Relaxed surfaces of CoVO3 (P-1)

Miller indices refer to the conventional cell with roughly a = 5.4 Å, b = 5.4 Å, c = 5.4 Å, alpha = 55.5°, beta = 55.5°, gamma = 55.5°. A slab's termination, or an adsorbate's site, needn't be the most stable one. Unless it was free, the lattice is the bulk crystal's, which may come from another functional.

A (111) slab with OH added as an adsorbate (Co8HO25V8, net moment 1 μB), relaxed in r2SCAN+U with the first 12 atoms held:
42
Lattice="5.099 0 0 0.233 8.554 0 0 0 23.1352" pbc="T T F"
Co 4.811 0.07 6.549
Co 2.38 4.347 6.551
O 2.962 0.097 6.908
O 0.774 1.602 6.91
O 3.306 2.756 6.928
O 0.529 4.374 6.906
O 3.44 5.879 6.908
O 0.873 7.033 6.927
V 4.934 2.827 7.811
V 2.502 7.104 7.81
V 2.438 1.464 8.144
V 5.105 5.743 8.142
O 4.108 1.522 9.067
O 1.526 2.724 9.072
O 4.359 4.163 9.107
O 1.675 5.798 9.066
O 4.183 6.993 9.077
O 1.926 8.438 9.1
Co 2.527 4.251 10.021
Co 5.201 8.521 9.989
Co 2.586 7.122 10.624
Co 5.039 2.893 10.653
O 3.373 0.117 11.525
O 0.806 1.316 11.526
O 3.188 2.971 11.528
O 0.761 7.243 11.52
O 0.949 4.426 11.569
O 3.432 5.577 11.576
V 2.48 1.356 12.409
V 5.108 5.69 12.443
V 5.069 0.08 12.84
V 2.623 4.222 12.932
O 4.125 1.317 13.642
O 1.829 2.845 13.649
O 1.609 0.145 13.695
O 4.18 4.319 13.676
O 1.729 5.561 13.668
O 4.597 7.033 13.702
Co 2.752 7.102 14.133
Co 5.143 2.776 14.545
O 0.229 3.057 16.307
H 1.013 2.687 16.724

A (111) slab with OH added as an adsorbate (Co8HO25V8, net moment 1 μB), relaxed in r2SCAN+U with the first 12 atoms held:
42
Lattice="5.099 0 0 0.233 8.554 0 0 0 23.1352" pbc="T T F"
Co 4.811 0.07 6.549
Co 2.38 4.347 6.551
O 2.962 0.097 6.908
O 0.774 1.602 6.91
O 3.306 2.756 6.928
O 0.529 4.374 6.906
O 3.44 5.879 6.908
O 0.873 7.033 6.927
V 4.934 2.827 7.811
V 2.502 7.104 7.81
V 2.438 1.464 8.144
V 5.105 5.743 8.142
O 4.107 1.522 9.065
O 1.525 2.724 9.074
O 4.36 4.164 9.106
O 1.675 5.798 9.065
O 4.182 6.992 9.078
O 1.925 8.439 9.098
Co 2.529 4.249 10.018
Co 5.202 8.522 9.987
Co 2.586 7.122 10.623
Co 5.046 2.898 10.654
O 3.368 0.121 11.519
O 0.803 1.318 11.527
O 3.196 2.972 11.527
O 0.761 7.245 11.518
O 0.961 4.428 11.564
O 3.439 5.577 11.573
V 2.482 1.359 12.412
V 5.115 5.693 12.444
V 5.068 0.079 12.834
V 2.634 4.229 12.93
O 4.12 1.309 13.647
O 1.844 2.852 13.645
O 1.609 0.148 13.692
O 4.192 4.328 13.673
O 1.737 5.563 13.668
O 4.599 7.036 13.699
Co 2.756 7.107 14.144
Co 5.145 2.765 14.548
O 0.085 3.005 16.343
H 0.794 2.558 16.815

A (111) slab with OH added as an adsorbate (Co8HO25V8, net moment 1 μB), relaxed in r2SCAN+U with the first 12 atoms held:
42
Lattice="5.099 0 0 0.233 8.554 0 0 0 23.1352" pbc="T T F"
Co 4.811 0.07 6.549
Co 2.38 4.347 6.551
O 2.962 0.097 6.908
O 0.774 1.602 6.91
O 3.306 2.756 6.928
O 0.529 4.374 6.906
O 3.44 5.879 6.908
O 0.873 7.033 6.927
V 4.934 2.827 7.811
V 2.502 7.104 7.81
V 2.438 1.464 8.144
V 5.105 5.743 8.142
O 4.106 1.523 9.066
O 1.526 2.724 9.072
O 4.362 4.164 9.105
O 1.674 5.799 9.065
O 4.184 6.995 9.076
O 1.926 8.438 9.1
Co 2.529 4.25 10.018
Co 5.197 8.527 9.99
Co 2.582 7.123 10.621
Co 5.041 2.899 10.656
O 3.366 0.117 11.525
O 0.805 1.32 11.528
O 3.191 2.969 11.525
O 0.753 7.248 11.52
O 0.954 4.427 11.576
O 3.436 5.569 11.564
V 2.481 1.36 12.412
V 5.108 5.691 12.453
V 5.07 0.077 12.835
V 2.631 4.229 12.929
O 4.129 1.312 13.642
O 1.84 2.848 13.644
O 1.609 0.147 13.698
O 4.198 4.324 13.658
O 1.747 5.567 13.666
O 4.603 7.028 13.71
Co 2.759 7.113 14.151
Co 5.141 2.774 14.553
O 5.091 3.103 16.332
H 0.605 2.619 16.893

A (111) slab with OH added as an adsorbate (Co8HO25V8, net moment 1 μB), relaxed in r2SCAN+U with the first 12 atoms held:
42
Lattice="5.099 0 0 0.233 8.554 0 0 0 23.1352" pbc="T T F"
Co 4.811 0.07 6.549
Co 2.38 4.347 6.551
O 2.962 0.097 6.908
O 0.774 1.602 6.91
O 3.306 2.756 6.928
O 0.529 4.374 6.906
O 3.44 5.879 6.908
O 0.873 7.033 6.927
V 4.934 2.827 7.811
V 2.502 7.104 7.81
V 2.438 1.464 8.144
V 5.105 5.743 8.142
O 4.107 1.521 9.065
O 1.525 2.726 9.072
O 4.355 4.166 9.106
O 1.675 5.797 9.063
O 4.184 6.995 9.077
O 1.924 8.441 9.1
Co 2.526 4.253 10.022
Co 5.2 8.525 9.994
Co 5.039 2.899 10.65
Co 2.587 7.127 10.621
O 3.371 0.125 11.524
O 0.802 1.326 11.53
O 3.191 2.974 11.524
O 0.764 7.249 11.518
O 0.952 4.432 11.562
O 3.432 5.585 11.575
V 2.477 1.363 12.41
V 5.113 5.7 12.437
V 5.064 0.087 12.84
V 2.63 4.235 12.931
O 1.838 2.856 13.643
O 1.61 0.151 13.692
O 4.128 1.323 13.65
O 4.186 4.336 13.667
O 1.732 5.566 13.67
O 4.599 7.041 13.701
Co 2.755 7.109 14.139
Co 5.142 2.783 14.56
O 5.143 3.092 16.341
H 0.69 2.62 16.873

A (111) slab with O added as an adsorbate (Co8O25V8), relaxed in r2SCAN+U with the first 12 atoms held:
41
Lattice="5.099 0 0 0.233 8.554 0 0 0 23.1352" pbc="T T F"
Co 4.811 0.07 6.549
Co 2.38 4.347 6.551
O 2.962 0.097 6.908
O 0.774 1.602 6.91
O 3.306 2.756 6.928
O 0.529 4.374 6.906
O 3.44 5.879 6.908
O 0.873 7.033 6.927
V 4.934 2.827 7.811
V 2.502 7.104 7.81
V 2.438 1.464 8.144
V 5.105 5.743 8.142
O 4.107 1.521 9.066
O 1.516 2.716 9.079
O 4.359 4.163 9.098
O 1.674 5.801 9.065
O 4.191 7.002 9.071
O 1.926 8.441 9.107
Co 2.533 4.248 9.988
Co 5.193 8.527 10.019
Co 5.019 2.845 10.624
Co 2.61 7.179 10.655
O 3.192 2.968 11.512
O 0.927 4.402 11.521
O 3.462 5.6 11.526
O 0.758 7.254 11.528
O 3.399 0.158 11.56
O 0.777 1.298 11.577
V 2.459 1.419 12.438
V 5.136 5.641 12.41
V 2.621 4.358 12.835
V 5.321 8.517 12.931
O 1.68 5.576 13.644
O 4.488 7.149 13.639
O 1.553 0.03 13.673
O 4.194 1.297 13.673
O 1.936 2.749 13.701
O 4.265 4.433 13.682
Co 0.094 2.858 14.157
Co 2.724 7.03 14.627
O 2.385 6.574 16.295

A (111) slab with O added as an adsorbate (Co8O25V8, net moment 2 μB), relaxed in r2SCAN+U with the first 12 atoms held:
41
Lattice="5.099 0 0 0.233 8.554 0 0 0 23.1352" pbc="T T F"
Co 4.811 0.07 6.549
Co 2.38 4.347 6.551
O 2.962 0.097 6.908
O 0.774 1.602 6.91
O 3.306 2.756 6.928
O 0.529 4.374 6.906
O 3.44 5.879 6.908
O 0.873 7.033 6.927
V 4.934 2.827 7.811
V 2.502 7.104 7.81
V 2.438 1.464 8.144
V 5.105 5.743 8.142
O 4.106 1.526 9.059
O 1.528 2.723 9.077
O 4.364 4.164 9.105
O 1.674 5.796 9.07
O 4.18 6.994 9.074
O 1.92 8.44 9.1
Co 2.534 4.235 10.032
Co 5.192 8.537 9.971
Co 2.586 7.123 10.624
Co 5.051 2.918 10.658
O 3.376 0.136 11.475
O 3.425 5.555 11.542
O 0.75 7.268 11.501
O 0.811 1.358 11.57
O 3.221 2.964 11.555
O 0.973 4.423 11.615
V 2.519 1.34 12.406
V 5.064 5.755 12.48
V 0.02 0.04 12.822
V 2.563 4.328 12.912
O 1.758 5.654 13.646
O 4.528 7.047 13.631
O 1.629 0.127 13.665
O 4.113 1.272 13.669
O 1.873 2.888 13.698
O 4.169 4.396 13.7
Co 5.12 2.806 14.121
Co 2.745 7.16 14.566
O 2.953 6.985 16.302

A (111) slab with O added as an adsorbate (Co8O25V8), relaxed in r2SCAN+U with the first 12 atoms held:
41
Lattice="5.099 0 0 0.233 8.554 0 0 0 23.1352" pbc="T T F"
Co 4.811 0.07 6.549
Co 2.38 4.347 6.551
O 2.962 0.097 6.908
O 0.774 1.602 6.91
O 3.306 2.756 6.928
O 0.529 4.374 6.906
O 3.44 5.879 6.908
O 0.873 7.033 6.927
V 4.934 2.827 7.811
V 2.502 7.104 7.81
V 2.438 1.464 8.144
V 5.105 5.743 8.142
O 4.106 1.525 9.059
O 1.527 2.723 9.076
O 4.365 4.164 9.105
O 1.673 5.798 9.07
O 4.179 6.993 9.075
O 1.921 8.441 9.101
Co 2.534 4.235 10.033
Co 5.191 8.536 9.967
Co 2.589 7.124 10.628
Co 5.051 2.92 10.659
O 3.376 0.139 11.482
O 3.426 5.553 11.538
O 0.748 7.273 11.5
O 0.812 1.363 11.579
O 3.223 2.959 11.552
O 0.974 4.427 11.608
V 2.521 1.349 12.405
V 5.065 5.757 12.481
V 0.025 0.041 12.82
V 2.558 4.342 12.912
O 1.757 5.66 13.635
O 4.523 7.052 13.631
O 1.627 0.124 13.67
O 4.113 1.268 13.679
O 1.874 2.895 13.694
O 4.169 4.396 13.691
Co 5.121 2.808 14.117
Co 2.781 7.213 14.628
O 2.613 6.842 16.224

A (111) slab with O added as an adsorbate (Co8O25V8, net moment 4 μB), relaxed in r2SCAN+U with the first 12 atoms held:
41
Lattice="5.099 0 0 0.233 8.554 0 0 0 23.1352" pbc="T T F"
Co 4.811 0.07 6.549
Co 2.38 4.347 6.551
O 2.962 0.097 6.908
O 0.774 1.602 6.91
O 3.306 2.756 6.928
O 0.529 4.374 6.906
O 3.44 5.879 6.908
O 0.873 7.033 6.927
V 4.934 2.827 7.811
V 2.502 7.104 7.81
V 2.438 1.464 8.144
V 5.105 5.743 8.142
O 4.106 1.521 9.065
O 1.519 2.715 9.077
O 4.365 4.161 9.1
O 1.674 5.8 9.068
O 4.191 7.001 9.069
O 1.928 8.438 9.109
Co 2.537 4.244 9.988
Co 5.19 8.532 10.012
Co 5.019 2.852 10.632
Co 2.606 7.163 10.655
O 3.187 2.958 11.52
O 0.939 4.389 11.547
O 3.479 5.573 11.526
O 0.747 7.255 11.519
O 3.378 0.146 11.565
O 0.763 1.298 11.571
V 2.439 1.412 12.446
V 5.153 5.658 12.423
V 2.617 4.34 12.828
V 5.286 8.514 12.923
O 1.723 5.629 13.639
O 4.496 7.122 13.635
O 1.516 0.041 13.66
O 4.157 1.287 13.665
O 1.919 2.755 13.705
O 4.272 4.423 13.663
Co 5.174 2.833 14.156
Co 2.694 7.043 14.611
O 2.921 7.491 16.176

A (111) slab with O added as an adsorbate (Co8O25V8, net moment 2 μB), relaxed in r2SCAN+U with the first 12 atoms held:
41
Lattice="5.099 0 0 0.233 8.554 0 0 0 23.1352" pbc="T T F"
Co 4.811 0.07 6.549
Co 2.38 4.347 6.551
O 2.962 0.097 6.908
O 0.774 1.602 6.91
O 3.306 2.756 6.928
O 0.529 4.374 6.906
O 3.44 5.879 6.908
O 0.873 7.033 6.927
V 4.934 2.827 7.811
V 2.502 7.104 7.81
V 2.438 1.464 8.144
V 5.105 5.743 8.142
O 4.107 1.522 9.066
O 1.518 2.716 9.08
O 4.362 4.161 9.099
O 1.675 5.799 9.065
O 4.191 7.002 9.07
O 1.925 8.44 9.106
Co 2.536 4.245 9.991
Co 5.192 8.528 10.016
Co 5.022 2.847 10.627
Co 2.608 7.174 10.652
O 3.197 2.97 11.523
O 0.941 4.398 11.529
O 3.474 5.592 11.517
O 0.756 7.253 11.519
O 3.385 0.157 11.56
O 0.77 1.3 11.58
V 2.453 1.42 12.448
V 5.144 5.642 12.405
V 2.634 4.365 12.84
V 5.303 8.511 12.924
O 1.718 5.634 13.631
O 4.485 7.131 13.627
O 1.527 0.035 13.666
O 4.169 1.289 13.667
O 1.93 2.768 13.703
O 4.28 4.431 13.695
Co 0.086 2.834 14.152
Co 2.734 7.077 14.567
O 2.761 7.562 16.183

A (111) slab with O added as an adsorbate (Co8O25V8), relaxed in r2SCAN+U with the first 12 atoms held:
41
Lattice="5.099 0 0 0.233 8.554 0 0 0 23.1352" pbc="T T F"
Co 4.811 0.07 6.549
Co 2.38 4.347 6.551
O 2.962 0.097 6.908
O 0.774 1.602 6.91
O 3.306 2.756 6.928
O 0.529 4.374 6.906
O 3.44 5.879 6.908
O 0.873 7.033 6.927
V 4.934 2.827 7.811
V 2.502 7.104 7.81
V 2.438 1.464 8.144
V 5.105 5.743 8.142
O 4.107 1.521 9.067
O 1.518 2.716 9.078
O 4.36 4.162 9.099
O 1.675 5.8 9.064
O 4.192 7.002 9.07
O 1.927 8.44 9.107
Co 2.534 4.246 9.989
Co 5.193 8.528 10.019
Co 5.02 2.845 10.625
Co 2.611 7.177 10.654
O 3.193 2.969 11.517
O 0.939 4.399 11.519
O 3.471 5.596 11.524
O 0.758 7.252 11.524
O 3.392 0.153 11.568
O 0.772 1.302 11.576
V 2.448 1.422 12.446
V 5.149 5.634 12.406
V 2.638 4.36 12.837
V 5.294 8.506 12.927
O 1.699 5.603 13.636
O 4.495 7.13 13.64
O 1.527 0.04 13.671
O 4.174 1.288 13.67
O 1.933 2.759 13.701
O 4.281 4.421 13.683
Co 0.091 2.835 14.163
Co 2.707 7.06 14.553
O 2.966 7.061 16.288

A (111) slab with O added as an adsorbate (Co8O25V8, net moment 2 μB), relaxed in r2SCAN+U with the first 12 atoms held:
41
Lattice="5.099 0 0 0.233 8.554 0 0 0 23.1352" pbc="T T F"
Co 4.811 0.07 6.549
Co 2.38 4.347 6.551
O 2.962 0.097 6.908
O 0.774 1.602 6.91
O 3.306 2.756 6.928
O 0.529 4.374 6.906
O 3.44 5.879 6.908
O 0.873 7.033 6.927
V 4.934 2.827 7.811
V 2.502 7.104 7.81
V 2.438 1.464 8.144
V 5.105 5.743 8.142
O 4.106 1.523 9.066
O 1.517 2.718 9.077
O 4.359 4.163 9.099
O 1.673 5.802 9.065
O 4.191 7.005 9.068
O 1.927 8.443 9.109
Co 2.532 4.249 9.992
Co 5.191 8.532 10.014
Co 5.015 2.855 10.626
Co 2.608 7.186 10.658
O 3.188 2.973 11.515
O 0.937 4.41 11.52
O 3.468 5.603 11.522
O 0.75 7.262 11.522
O 3.394 0.162 11.577
O 0.767 1.313 11.577
V 2.438 1.443 12.442
V 5.142 5.641 12.409
V 2.628 4.383 12.845
V 5.272 8.507 12.921
O 1.694 5.621 13.636
O 4.478 7.136 13.638
O 1.516 0.042 13.667
O 4.167 1.291 13.684
O 1.926 2.768 13.702
O 4.28 4.425 13.673
Co 0.081 2.843 14.164
Co 2.68 7.128 14.617
O 2.857 6.778 16.212

A (111) slab with O added as an adsorbate (Co8O25V8), relaxed in r2SCAN+U with the first 12 atoms held:
41
Lattice="5.099 0 0 0.233 8.554 0 0 0 23.1352" pbc="T T F"
Co 4.811 0.07 6.549
Co 2.38 4.347 6.551
O 2.962 0.097 6.908
O 0.774 1.602 6.91
O 3.306 2.756 6.928
O 0.529 4.374 6.906
O 3.44 5.879 6.908
O 0.873 7.033 6.927
V 4.934 2.827 7.811
V 2.502 7.104 7.81
V 2.438 1.464 8.144
V 5.105 5.743 8.142
O 4.113 1.523 9.067
O 1.53 2.736 9.077
O 4.353 4.161 9.104
O 1.67 5.803 9.059
O 4.177 6.991 9.071
O 1.922 8.445 9.1
Co 2.527 4.259 10.022
Co 5.188 8.513 9.983
Co 5.052 2.913 10.635
Co 2.603 7.14 10.655
O 3.383 0.145 11.517
O 0.898 1.348 11.524
O 3.222 2.859 11.542
O 3.451 5.53 11.514
O 0.763 7.259 11.499
O 0.97 4.407 11.566
V 2.468 1.412 12.392
V 5.068 5.686 12.513
V 0.281 8.55 12.844
V 2.553 4.388 12.873
O 1.682 0.082 13.615
O 4.172 1.284 13.602
O 4.525 7.06 13.63
O 1.915 2.746 13.674
O 4.253 4.367 13.676
O 1.733 5.63 13.701
Co 0.079 2.804 14.179
Co 2.807 7.15 14.637
O 2.384 7.251 16.223

A (111) slab with O added as an adsorbate (Co8O25V8, net moment 2 μB), relaxed in r2SCAN+U with the first 12 atoms held:
41
Lattice="5.099 0 0 0.233 8.554 0 0 0 23.1352" pbc="T T F"
Co 4.811 0.07 6.549
Co 2.38 4.347 6.551
O 2.962 0.097 6.908
O 0.774 1.602 6.91
O 3.306 2.756 6.928
O 0.529 4.374 6.906
O 3.44 5.879 6.908
O 0.873 7.033 6.927
V 4.934 2.827 7.811
V 2.502 7.104 7.81
V 2.438 1.464 8.144
V 5.105 5.743 8.142
O 4.106 1.522 9.065
O 1.517 2.718 9.077
O 4.36 4.162 9.099
O 1.674 5.801 9.066
O 4.191 7 9.071
O 1.927 8.442 9.107
Co 2.534 4.246 9.99
Co 5.191 8.527 10.016
Co 5.018 2.849 10.625
Co 2.604 7.174 10.654
O 3.188 2.969 11.52
O 0.938 4.399 11.529
O 3.472 5.592 11.525
O 0.75 7.246 11.516
O 3.387 0.152 11.563
O 0.762 1.301 11.571
V 2.434 1.413 12.447
V 5.141 5.641 12.406
V 2.638 4.348 12.836
V 5.272 8.504 12.924
O 1.715 5.609 13.647
O 4.487 7.121 13.631
O 1.511 0.036 13.654
O 4.158 1.282 13.671
O 1.924 2.758 13.7
O 4.276 4.417 13.686
Co 0.08 2.823 14.16
Co 2.671 7.043 14.611
O 2.987 7.426 16.178

A (111) slab with O added as an adsorbate (Co8O25V8, net moment 2 μB), relaxed in r2SCAN+U with the first 12 atoms held:
41
Lattice="5.099 0 0 0.233 8.554 0 0 0 23.1352" pbc="T T F"
Co 4.811 0.07 6.549
Co 2.38 4.347 6.551
O 2.962 0.097 6.908
O 0.774 1.602 6.91
O 3.306 2.756 6.928
O 0.529 4.374 6.906
O 3.44 5.879 6.908
O 0.873 7.033 6.927
V 4.934 2.827 7.811
V 2.502 7.104 7.81
V 2.438 1.464 8.144
V 5.105 5.743 8.142
O 4.107 1.521 9.064
O 1.519 2.718 9.08
O 4.359 4.164 9.101
O 1.675 5.798 9.063
O 4.191 7.003 9.069
O 1.922 8.443 9.106
Co 2.535 4.249 9.992
Co 5.19 8.53 10.02
Co 5.021 2.851 10.624
Co 2.605 7.176 10.65
O 3.196 2.973 11.521
O 0.937 4.404 11.531
O 3.469 5.598 11.522
O 0.754 7.251 11.514
O 3.385 0.161 11.556
O 0.766 1.306 11.577
V 2.448 1.418 12.443
V 5.139 5.651 12.406
V 2.63 4.357 12.835
V 5.299 8.521 12.928
O 1.716 5.621 13.647
O 4.491 7.134 13.626
O 1.525 0.039 13.658
O 4.17 1.295 13.67
O 1.924 2.766 13.699
O 4.272 4.432 13.689
Co 0.084 2.841 14.163
Co 2.716 7.03 14.614
O 2.832 7.456 16.197

A (111) slab with O2H added as an adsorbate (Co8HO26V8, net moment 1 μB), relaxed in r2SCAN+U with the first 12 atoms held:
43
Lattice="5.099 0 0 0.233 8.554 0 0 0 23.1352" pbc="T T F"
Co 4.811 0.07 6.549
Co 2.38 4.347 6.551
O 2.962 0.097 6.908
O 0.774 1.602 6.91
O 3.306 2.756 6.928
O 0.529 4.374 6.906
O 3.44 5.879 6.908
O 0.873 7.033 6.927
V 4.934 2.827 7.811
V 2.502 7.104 7.81
V 2.438 1.464 8.144
V 5.105 5.743 8.142
O 4.107 1.525 9.064
O 1.522 2.721 9.077
O 4.362 4.163 9.101
O 1.674 5.798 9.066
O 4.186 7 9.068
O 1.922 8.441 9.103
Co 2.535 4.245 9.998
Co 5.188 8.528 9.995
Co 5.035 2.868 10.634
Co 2.602 7.152 10.649
O 3.377 0.141 11.543
O 3.207 2.961 11.537
O 3.473 5.574 11.526
O 0.746 7.233 11.514
O 0.786 1.316 11.572
O 0.941 4.396 11.56
V 2.445 1.369 12.487
V 5.128 5.66 12.455
V 2.642 4.306 12.82
V 5.273 8.551 12.827
O 1.582 0.029 13.672
O 4.132 1.245 13.707
O 1.925 2.755 13.718
O 4.267 4.38 13.696
O 1.736 5.612 13.655
O 4.497 7.035 13.685
Co 0.077 2.78 14.108
Co 2.737 7.061 14.401
O 2.605 7.419 16.217
O 3.328 6.189 16.417
H 4.245 6.494 16.51

A (111) slab with O2H added as an adsorbate (Co8HO26V8, net moment 3 μB), relaxed in r2SCAN+U with the first 12 atoms held:
43
Lattice="5.099 0 0 0.233 8.554 0 0 0 23.1352" pbc="T T F"
Co 4.811 0.07 6.549
Co 2.38 4.347 6.551
O 2.962 0.097 6.908
O 0.774 1.602 6.91
O 3.306 2.756 6.928
O 0.529 4.374 6.906
O 3.44 5.879 6.908
O 0.873 7.033 6.927
V 4.934 2.827 7.811
V 2.502 7.104 7.81
V 2.438 1.464 8.144
V 5.105 5.743 8.142
O 4.107 1.522 9.066
O 1.518 2.717 9.079
O 4.361 4.162 9.099
O 1.675 5.8 9.066
O 4.191 7.003 9.069
O 1.926 8.441 9.107
Co 2.536 4.245 9.992
Co 5.191 8.53 10.016
Co 5.019 2.845 10.623
Co 2.608 7.174 10.653
O 3.195 2.966 11.524
O 0.941 4.393 11.524
O 3.474 5.593 11.518
O 0.752 7.251 11.515
O 3.387 0.149 11.569
O 0.767 1.306 11.58
V 5.152 5.637 12.401
V 2.441 1.416 12.451
V 2.644 4.366 12.838
V 5.277 8.49 12.924
O 1.705 5.621 13.623
O 4.498 7.115 13.643
O 1.516 0.03 13.658
O 4.159 1.275 13.679
O 1.941 2.761 13.713
O 4.284 4.421 13.685
Co 0.088 2.819 14.109
Co 2.663 7.095 14.572
O 2.824 7.668 16.287
O 3.399 6.333 16.407
H 4.35 6.529 16.458

A (111) slab with O2H added as an adsorbate (Co8HO26V8, net moment 1 μB), relaxed in r2SCAN+U with the first 12 atoms held:
43
Lattice="5.099 0 0 0.233 8.554 0 0 0 23.1352" pbc="T T F"
Co 4.811 0.07 6.549
Co 2.38 4.347 6.551
O 2.962 0.097 6.908
O 0.774 1.602 6.91
O 3.306 2.756 6.928
O 0.529 4.374 6.906
O 3.44 5.879 6.908
O 0.873 7.033 6.927
V 4.934 2.827 7.811
V 2.502 7.104 7.81
V 2.438 1.464 8.144
V 5.105 5.743 8.142
O 4.107 1.52 9.066
O 1.517 2.716 9.078
O 4.359 4.162 9.098
O 1.674 5.801 9.065
O 4.192 7.002 9.071
O 1.927 8.44 9.108
Co 2.534 4.246 9.989
Co 5.193 8.528 10.02
Co 5.018 2.844 10.623
Co 2.61 7.178 10.653
O 3.193 2.967 11.515
O 0.936 4.398 11.513
O 3.468 5.602 11.527
O 0.759 7.255 11.527
O 3.395 0.151 11.573
O 0.773 1.303 11.58
V 2.449 1.422 12.445
V 5.147 5.632 12.406
V 2.631 4.363 12.834
V 5.293 8.504 12.931
O 1.682 5.585 13.641
O 4.504 7.131 13.648
O 1.523 0.045 13.683
O 4.17 1.288 13.67
O 1.938 2.756 13.707
O 4.275 4.427 13.681
Co 0.089 2.837 14.126
Co 2.714 7.065 14.543
O 2.721 6.846 16.356
O 3.467 8.084 16.583
H 2.561 0.058 17.034

A (111) slab with O2H added as an adsorbate (Co8HO26V8, net moment 3 μB), relaxed in r2SCAN+U with the first 12 atoms held:
43
Lattice="5.099 0 0 0.233 8.554 0 0 0 23.1352" pbc="T T F"
Co 4.811 0.07 6.549
Co 2.38 4.347 6.551
O 2.962 0.097 6.908
O 0.774 1.602 6.91
O 3.306 2.756 6.928
O 0.529 4.374 6.906
O 3.44 5.879 6.908
O 0.873 7.033 6.927
V 4.934 2.827 7.811
V 2.502 7.104 7.81
V 2.438 1.464 8.144
V 5.105 5.743 8.142
O 4.108 1.526 9.065
O 1.523 2.719 9.08
O 4.362 4.161 9.102
O 1.673 5.797 9.063
O 4.182 7 9.066
O 1.926 8.443 9.106
Co 2.533 4.244 10.002
Co 5.189 8.529 9.976
Co 5.04 2.876 10.643
Co 2.606 7.161 10.653
O 3.391 0.159 11.545
O 3.464 5.565 11.508
O 0.742 7.247 11.488
O 0.8 1.33 11.601
O 3.214 2.953 11.553
O 0.948 4.395 11.582
V 2.467 1.371 12.525
V 5.109 5.697 12.457
V 5.043 0.007 12.805
V 2.636 4.318 12.813
O 1.748 5.656 13.647
O 4.475 7.024 13.638
O 1.855 8.536 13.644
O 1.944 2.76 13.75
O 4.261 4.387 13.688
O 4.146 1.233 13.753
Co 0.08 2.798 14.056
Co 2.709 7.048 14.425
O 2.568 6.691 16.19
O 3.315 7.92 16.178
H 2.397 0.038 16.344

A (111) slab with O2H added as an adsorbate (Co8HO26V8, net moment 1 μB), relaxed in r2SCAN+U with the first 12 atoms held:
43
Lattice="5.099 0 0 0.233 8.554 0 0 0 23.1352" pbc="T T F"
Co 4.811 0.07 6.549
Co 2.38 4.347 6.551
O 2.962 0.097 6.908
O 0.774 1.602 6.91
O 3.306 2.756 6.928
O 0.529 4.374 6.906
O 3.44 5.879 6.908
O 0.873 7.033 6.927
V 4.934 2.827 7.811
V 2.502 7.104 7.81
V 2.438 1.464 8.144
V 5.105 5.743 8.142
O 4.107 1.521 9.066
O 1.518 2.717 9.077
O 4.36 4.162 9.098
O 1.675 5.8 9.065
O 4.191 7.002 9.07
O 1.926 8.441 9.107
Co 2.535 4.245 9.993
Co 5.192 8.529 10.018
Co 5.018 2.846 10.624
Co 2.607 7.172 10.655
O 3.192 2.965 11.521
O 0.942 4.396 11.521
O 3.472 5.591 11.522
O 0.752 7.249 11.517
O 3.388 0.149 11.567
O 0.767 1.306 11.578
V 2.443 1.415 12.445
V 5.149 5.633 12.403
V 2.641 4.363 12.844
V 5.283 8.49 12.926
O 1.703 5.609 13.631
O 4.492 7.12 13.644
O 1.52 0.033 13.664
O 4.164 1.272 13.677
O 1.943 2.758 13.711
O 4.286 4.417 13.685
Co 0.093 2.816 14.11
Co 2.668 7.096 14.577
O 2.728 7.625 16.314
O 3.364 6.316 16.422
H 4.3 6.558 16.515

A (111) slab with O2H added as an adsorbate (Co8HO26V8, net moment 1 μB), relaxed in r2SCAN+U with the first 12 atoms held:
43
Lattice="5.099 0 0 0.233 8.554 0 0 0 23.1352" pbc="T T F"
Co 4.811 0.07 6.549
Co 2.38 4.347 6.551
O 2.962 0.097 6.908
O 0.774 1.602 6.91
O 3.306 2.756 6.928
O 0.529 4.374 6.906
O 3.44 5.879 6.908
O 0.873 7.033 6.927
V 4.934 2.827 7.811
V 2.502 7.104 7.81
V 2.438 1.464 8.144
V 5.105 5.743 8.142
O 4.106 1.527 9.06
O 1.527 2.723 9.077
O 4.363 4.164 9.106
O 1.673 5.796 9.07
O 4.179 6.994 9.075
O 1.92 8.441 9.1
Co 2.533 4.235 10.032
Co 5.192 8.535 9.971
Co 2.587 7.122 10.623
Co 5.053 2.919 10.656
O 3.378 0.132 11.473
O 3.424 5.556 11.548
O 0.752 7.264 11.502
O 0.812 1.357 11.569
O 3.222 2.962 11.556
O 0.979 4.42 11.616
V 2.522 1.336 12.404
V 5.066 5.754 12.488
V 0.027 0.04 12.819
V 2.569 4.325 12.912
O 4.543 7.044 13.64
O 1.627 0.138 13.666
O 4.111 1.267 13.672
O 1.881 2.883 13.696
O 4.176 4.386 13.69
O 1.751 5.636 13.658
Co 5.129 2.797 14.104
Co 2.754 7.145 14.554
O 2.724 7.221 16.387
O 3.479 5.97 16.503
H 4.336 6.301 16.808

A (111) slab with O2H added as an adsorbate (Co8HO26V8, net moment 1 μB), relaxed in r2SCAN+U with the first 12 atoms held:
43
Lattice="5.099 0 0 0.233 8.554 0 0 0 23.1352" pbc="T T F"
Co 4.811 0.07 6.549
Co 2.38 4.347 6.551
O 2.962 0.097 6.908
O 0.774 1.602 6.91
O 3.306 2.756 6.928
O 0.529 4.374 6.906
O 3.44 5.879 6.908
O 0.873 7.033 6.927
V 4.934 2.827 7.811
V 2.502 7.104 7.81
V 2.438 1.464 8.144
V 5.105 5.743 8.142
O 4.105 1.526 9.057
O 1.513 2.712 9.072
O 4.354 4.169 9.095
O 1.679 5.799 9.066
O 4.193 7.01 9.075
O 1.92 8.437 9.11
Co 2.524 4.232 9.999
Co 5.192 8.543 10.004
Co 2.617 7.164 10.636
Co 5.042 2.881 10.655
O 3.413 0.136 11.533
O 3.21 2.95 11.517
O 0.971 4.395 11.543
O 3.547 5.591 11.516
O 0.769 7.143 11.52
O 0.79 1.276 11.553
V 5.107 5.732 12.441
V 2.45 1.358 12.485
V 2.624 4.308 12.815
V 5.054 0.043 12.87
O 1.607 0.03 13.632
O 4.31 4.388 13.621
O 1.701 5.58 13.605
O 4.522 7.018 13.612
O 4.145 1.267 13.732
O 1.932 2.751 13.703
Co 0.093 2.815 14.152
Co 2.731 7.04 14.511
O 2.713 7.127 16.343
O 3.443 5.877 16.54
H 4.274 6.208 16.912
